Relaxed surfaces of Th3Sb4 (I-43d)

Miller indices refer to the conventional cell with roughly a = 9.4 Å. A slab's termination, or an adsorbate's site, needn't be the most stable one. Unless it was free, the lattice is the bulk crystal's, which may come from another functional.

A (100) slab (24 Sb and 18 Th atoms), relaxed in r2SCAN with the first 17 atoms held:
42
Lattice="9.4632 0 0 0 9.4632 0 0 0 29.3794" pbc="T T F"
Sb 0.748 0.748 12.106
Sb 8.716 3.984 12.106
Th 0 7.097 12.542
Sb 3.113 6.35 12.977
Sb 6.35 7.845 12.977
Th 3.549 0 13.724
Th 5.914 4.732 13.724
Sb 6.35 1.618 14.472
Sb 3.113 3.113 14.472
Th 0 2.366 14.907
Sb 8.716 5.479 15.343
Sb 0.748 8.716 15.343
Th 2.366 5.914 16.09
Th 7.097 8.28 16.09
Sb 5.479 5.479 16.838
Sb 3.984 8.716 16.838
Th 4.732 2.366 17.273
Sb 7.743 1.71 8.115
Sb 1.72 3.021 8.115
Th 4.732 2.366 8.197
Th 0.87 0.058 9.116
Th 8.594 4.673 9.116
Sb 1.736 6.447 9.606
Sb 7.728 7.747 9.606
Th 4.732 7.097 10.39
Sb 3.896 0.649 10.526
Sb 5.568 4.083 10.526
Th 7.071 1.138 11.261
Th 2.392 3.594 11.261
Sb 7.868 1.686 17.653
Sb 1.595 3.046 17.653
Th 8.324 4.813 18.577
Th 1.139 9.382 18.577
Sb 1.699 6.301 19.328
Sb 7.764 7.894 19.328
Th 4.732 7.097 19.401
Sb 3.971 0.625 20.15
Sb 5.492 4.106 20.15
Th 7.04 1.363 20.581
Th 2.423 3.368 20.581
Sb 0.543 1.06 21.668
Sb 8.921 3.672 21.668

A (310) slab (32 Sb and 24 Th atoms), relaxed in r2SCAN with the first 25 atoms held:
56
Lattice="9.4632 0 0 -4.7316 14.9626 0 0 0 27.3147" pbc="T T F"
Th -2.366 7.855 11.925
Th 0 11.596 11.925
Sb 0.748 2.047 12.023
Sb 3.984 7.008 12.101
Sb 1.618 14.49 12.101
Th 1.183 5.237 12.299
Sb 3.984 3.465 12.496
Sb -3.113 10.947 12.496
Sb 0.748 8.427 12.574
Th 7.097 2.618 12.673
Th 4.732 13.84 12.673
Sb -1.618 14.017 13.52
Th 3.549 9.726 13.795
Sb -1.618 5.434 14.07
Th 2.366 1.87 14.917
Th 4.732 5.611 14.917
Sb 0.748 11.024 15.016
Sb 8.716 1.023 15.094
Sb 6.35 8.505 15.094
Th 1.183 14.214 15.291
Sb 1.618 4.962 15.489
Sb 3.984 12.443 15.489
Sb 5.479 2.442 15.567
Th 0 7.855 15.665
Th -2.366 11.596 15.665
Sb 2.963 2.641 8.103
Th -1.213 6.879 8.324
Sb 5.373 8.025 8.758
Sb 1.542 5.559 8.926
Sb -0.665 12.942 8.989
Th 0.035 2.679 9.147
Th 2.262 13.908 9.228
Sb 6.324 1.989 9.32
Th -3.328 11.211 9.446
Sb -4.108 14.365 9.407
Sb -0.592 9.554 9.478
Th 4.623 4.8 9.688
Th 2.374 8.429 9.867
Th 3.49 0.732 10.6
Sb 7.729 4.984 10.589
Sb 3.142 11.336 10.887
Sb 3.138 8.123 16.706
Th 8.205 3.705 16.962
Sb -1.571 14.365 17.023
Th 2.296 11.016 17.724
Th 4.858 14.521 17.831
Sb -0.689 10.028 18.074
Sb 5.368 5.051 18.178
Th 6.166 8.337 18.17
Sb 1.552 2.515 18.252
Th 4.663 1.79 18.427
Th 2.253 5.552 18.364
Sb -0.678 6.478 18.541
Sb 5.34 11.379 18.627
Sb 1.618 14.063 18.608
Sb 7.674 1.491 19.487

A (211) slab (24 Sb and 18 Th atoms), relaxed in r2SCAN with the first 18 atoms held:
42
Lattice="8.1953 0 0 0 13.3829 0 0 0 27.1094" pbc="T T F"
Sb 3.666 0 11.573
Sb 7.764 6.691 11.573
Sb 5.032 8.98 11.673
Sb 0.934 11.094 11.673
Sb 2.661 3.346 12.284
Sb 6.758 3.346 12.284
Th 0.683 0.836 12.767
Th 4.781 5.855 12.767
Sb 2.3 7.749 13.605
Sb 6.398 12.326 13.605
Th 7.512 9.201 13.732
Th 3.415 10.874 13.732
Th 4.781 1.673 14.215
Th 0.683 5.019 14.215
Sb 2.3 0 15.436
Sb 6.398 6.691 15.436
Sb 7.764 2.289 15.537
Sb 3.666 4.403 15.537
Sb 2.54 1.96 7.907
Sb 6.638 4.732 7.907
Sb 8.148 9.906 8.438
Sb 4.05 10.168 8.438
Th 6.078 7.6 8.972
Th 1.98 12.475 8.972
Sb 7.618 0.953 9.733
Th 4.835 2.778 9.732
Th 0.738 3.914 9.732
Sb 3.52 5.739 9.733
Th 2.114 8.446 10.362
Th 6.212 11.628 10.362
Sb 1.194 9.946 16.509
Sb 5.291 10.129 16.509
Th 3.368 7.395 16.64
Th 7.465 12.68 16.64
Th 2.051 2.488 17.508
Th 6.148 4.204 17.508
Sb 4.99 1.162 17.799
Sb 0.892 5.529 17.799
Th 7.239 8.079 17.972
Th 3.141 11.996 17.972
Sb 0.854 0.197 19.246
Sb 4.952 6.494 19.246

A (321) slab (40 Sb and 30 Th atoms), relaxed in r2SCAN with the first 31 atoms held:
70
Lattice="8.1953 0 0 -2.7318 20.4427 0 0 0 29.864" pbc="T T F"
Th 0.683 15.15 12.319
Sb 5.032 6.378 12.469
Sb 3.666 16.6 12.469
Sb 0.934 8.454 12.868
Th 4.781 3.103 12.952
Sb 3.666 10.721 13.202
Th 2.049 19.165 13.584
Sb 2.3 4.804 14.133
Th 0.683 2.008 14.216
Th -0.683 6.206 14.532
Th 0.683 11.317 14.532
Sb -1.437 13.872 14.532
Sb 2.661 13.872 14.532
Sb -0.432 17.292 14.467
Th 3.415 7.849 14.849
Sb 6.398 9.299 14.998
Sb 5.032 19.52 14.998
Sb 3.666 1.154 15.397
Th 4.781 16.245 15.481
Sb 6.398 3.42 15.731
Th 4.781 11.864 16.113
Th 0.683 15.15 16.745
Sb 2.3 17.946 16.662
Sb 2.3 9.991 16.996
Th 3.415 4.016 17.062
Sb 1.295 6.571 17.062
Sb 5.392 6.571 17.062
Th -0.683 19.348 17.062
Th 6.146 0.548 17.378
Sb 0.934 1.998 17.527
Sb -0.432 12.219 17.527
Sb 6.541 2.891 8.025
Sb 4.926 19.413 9.001
Sb -0.042 7.926 9.443
Th 3.64 16.541 9.442
Th 6.027 5.604 9.545
Sb 4.039 8.237 9.498
Th 4.928 0.57 9.619
Th 0.547 1.947 9.882
Sb 3.455 3.504 9.854
Sb 2.538 13.566 9.869
Sb -1.735 15.692 10.325
Th 1.947 10.349 10.471
Sb 1.059 18.068 10.555
Th 2.131 6.125 11.063
Sb -0.543 12.051 11.556
Th 6.222 9.242 11.696
Sb -0.435 4.212 11.884
Th -1.98 18.585 11.86
Sb 2.689 0.731 12.015
Sb 6.778 0.718 12.11
Th 4.787 13.572 12.056
Sb 3.684 14.259 17.908
Th -0.721 9.095 18.016
Sb -1.82 16.518 18.129
Th 7.502 4.523 18.488
Th 3.088 7.833 19.227
Sb 5.167 2.764 19.515
Sb 4.97 10.599 19.467
Th 2.082 11.958 19.495
Th 3.44 17.053 19.558
Th 6.16 13.703 19.817
Sb 1.332 19.536 19.787
Sb 5.41 19.76 19.778
Th 2.333 1.689 20.216
Sb 2.05 4.802 20.172
Sb 0.915 14.958 20.26
Sb 0.869 9.379 20.72
Th -0.889 17.512 20.845
Sb 5.047 15.688 21.907

A (611) slab (56 Sb and 42 Th atoms), relaxed in r2SCAN with the first 42 atoms held:
98
Lattice="13.3829 0 0 0 20.6245 0 0 0 25.6383" pbc="T T F"
Sb 1.057 4.513 10.92
Th 11.71 6.242 10.88
Sb 12.326 14.826 10.92
Th 1.673 16.554 10.88
Th 12.546 1.9 11.072
Sb 0 8.999 11.083
Th 0.836 12.212 11.072
Sb 0 19.311 11.083
Sb 3.346 10.197 11.365
Sb 10.037 20.509 11.365
Th 4.182 3.528 11.456
Th 9.201 13.84 11.456
Sb 8.98 7.77 11.688
Sb 4.403 18.082 11.688
Th 8.364 2.442 12.415
Th 5.019 12.755 12.415
Sb 5.634 0.714 12.455
Sb 7.749 11.026 12.455
Sb 6.691 5.199 12.618
Th 5.855 8.413 12.607
Sb 6.691 15.512 12.618
Th 7.528 18.725 12.607
Sb 3.346 6.398 12.9
Sb 10.037 16.71 12.9
Th 10.874 10.041 12.991
Th 2.509 20.353 12.991
Sb 11.094 3.971 13.223
Sb 2.289 14.283 13.223
Sb 12.326 7.227 13.99
Th 1.673 8.955 13.951
Sb 1.057 17.539 13.99
Th 11.71 19.268 13.951
Th 0.836 4.613 14.142
Th 12.546 14.926 14.142
Sb 0 1.4 14.153
Sb 0 11.712 14.153
Sb 3.346 2.599 14.436
Sb 10.037 12.911 14.436
Th 9.201 6.242 14.526
Th 4.182 16.554 14.526
Sb 8.98 0.172 14.758
Sb 4.403 10.484 14.758
Sb 12.434 1.449 7.761
Sb 0.949 11.761 7.761
Sb 0.274 6.492 7.854
Sb 13.108 16.804 7.854
Th 1.517 3.673 8.088
Th 11.866 13.985 8.088
Sb 9.813 7.526 8.245
Th 12.399 9.258 8.221
Sb 3.57 17.838 8.245
Th 0.984 19.57 8.221
Sb 4.322 4.964 8.527
Sb 9.061 15.276 8.527
Th 9.344 1.015 8.627
Th 4.039 11.327 8.627
Sb 5.549 8.424 9.175
Sb 7.834 18.736 9.175
Sb 6.689 2.457 9.434
Sb 6.694 12.77 9.434
Th 7.434 5.68 9.526
Th 5.949 15.992 9.526
Th 8.246 9.956 9.567
Th 5.137 20.268 9.567
Sb 10.07 3.766 9.805
Sb 3.313 14.079 9.805
Th 2.606 7.296 9.938
Th 10.777 17.608 9.938
Sb 2.413 1.242 9.984
Sb 10.97 11.554 9.984
Th 5.084 5.037 15.446
Th 8.299 15.349 15.446
Sb 7.828 3.418 15.589
Sb 5.555 13.73 15.589
Th 5.802 0.805 15.672
Th 7.581 11.117 15.672
Sb 6.656 7.832 15.905
Sb 6.727 18.145 15.905
Th 10.865 2.474 15.982
Th 2.518 12.786 15.982
Sb 10.141 9.156 16.11
Sb 3.242 19.468 16.11
Sb 2.326 6.515 16.282
Sb 11.057 16.827 16.282
Th 1.675 1.509 16.832
Th 11.708 11.822 16.832
Th 12.73 7.387 16.994
Th 0.653 17.699 16.994
Th 3.943 8.799 17.2
Th 9.44 19.112 17.2
Sb 13.279 4.232 17.34
Sb 0.104 14.545 17.34
Sb 1.108 10.125 17.39
Sb 12.275 20.438 17.39
Sb 10.557 5.155 17.596
Sb 2.826 15.467 17.596
Sb 4.417 2.796 17.696
Sb 8.966 13.108 17.696

A (411) slab (40 Sb and 30 Th atoms), relaxed in r2SCAN with the first 28 atoms held:
70
Lattice="13.3829 0 0 -6.6915 14.1947 0 0 0 27.4192" pbc="T T F"
Th -4.182 12.618 11.582
Sb 6.691 3.902 11.802
Th 5.855 7.097 12.139
Sb 3.346 5.063 12.213
Sb 11.094 2.615 12.271
Sb 7.749 9.712 12.271
Th 5.019 11.435 12.418
Th -2.509 8.675 12.697
Sb 6.691 14.154 12.918
Sb 3.346 1.12 13.328
Th 0.836 3.154 13.255
Sb -1.057 5.769 13.386
Sb 2.289 12.867 13.386
Th 1.673 7.492 13.533
Th 9.201 4.732 13.812
Sb 0 10.211 14.033
Sb -3.346 11.372 14.443
Th -0.836 13.406 14.37
Sb 7.749 1.826 14.501
Sb 4.403 8.924 14.501
Th 5.019 3.549 14.649
Th 10.874 0.789 14.927
Sb 6.691 6.268 15.148
Th 7.528 9.463 15.485
Sb 2.289 4.981 15.617
Sb -3.346 7.429 15.559
Sb 5.634 12.078 15.617
Th -5.019 13.8 15.764
Sb 4.632 4.054 7.971
Sb 5.768 7.509 8.705
Th 4.438 10.325 8.725
Sb 9.889 2.774 8.84
Sb 1.845 0.645 8.945
Th 7.46 4.756 8.984
Th 2.847 6.209 9.444
Th 8.396 9.136 9.385
Sb 6.887 11.914 9.444
Sb 3.074 12.861 9.782
Sb 1.027 3.337 9.901
Th 12.283 0.709 9.961
Sb -2.294 10.447 9.975
Th -1.605 4.965 10.367
Th 4.092 2.334 10.498
Sb 0.074 7.73 10.507
Sb -1.022 13.735 11.016
Sb 9.087 6.548 11.053
Sb 3.259 8.971 11.133
Th 0.67 10.996 11.05
Th 8.379 1.135 11.342
Sb -0.01 2.315 16.131
Th 2.544 11.072 16.218
Th -0.721 5.523 16.594
Sb 4.404 0.954 16.702
Th -1.676 10.041 16.703
Sb 9.912 3.623 16.897
Sb 1.011 8.223 16.853
Th 4.096 7.112 17.102
Sb -0.004 12.578 17.408
Th 7.39 1.474 17.524
Th 8.078 6.06 17.76
Sb -4.337 11.251 17.828
Sb 3.415 13.837 17.963
Th 2.476 2.985 18.127
Sb 5.553 4.221 18.129
Sb 6.582 8.694 18.59
Th 6.098 11.859 18.618
Th 11.909 2.082 18.829
Sb 3.839 9.582 19.005
Sb 1.06 0.314 19.07
Sb 0.162 4.623 19.466
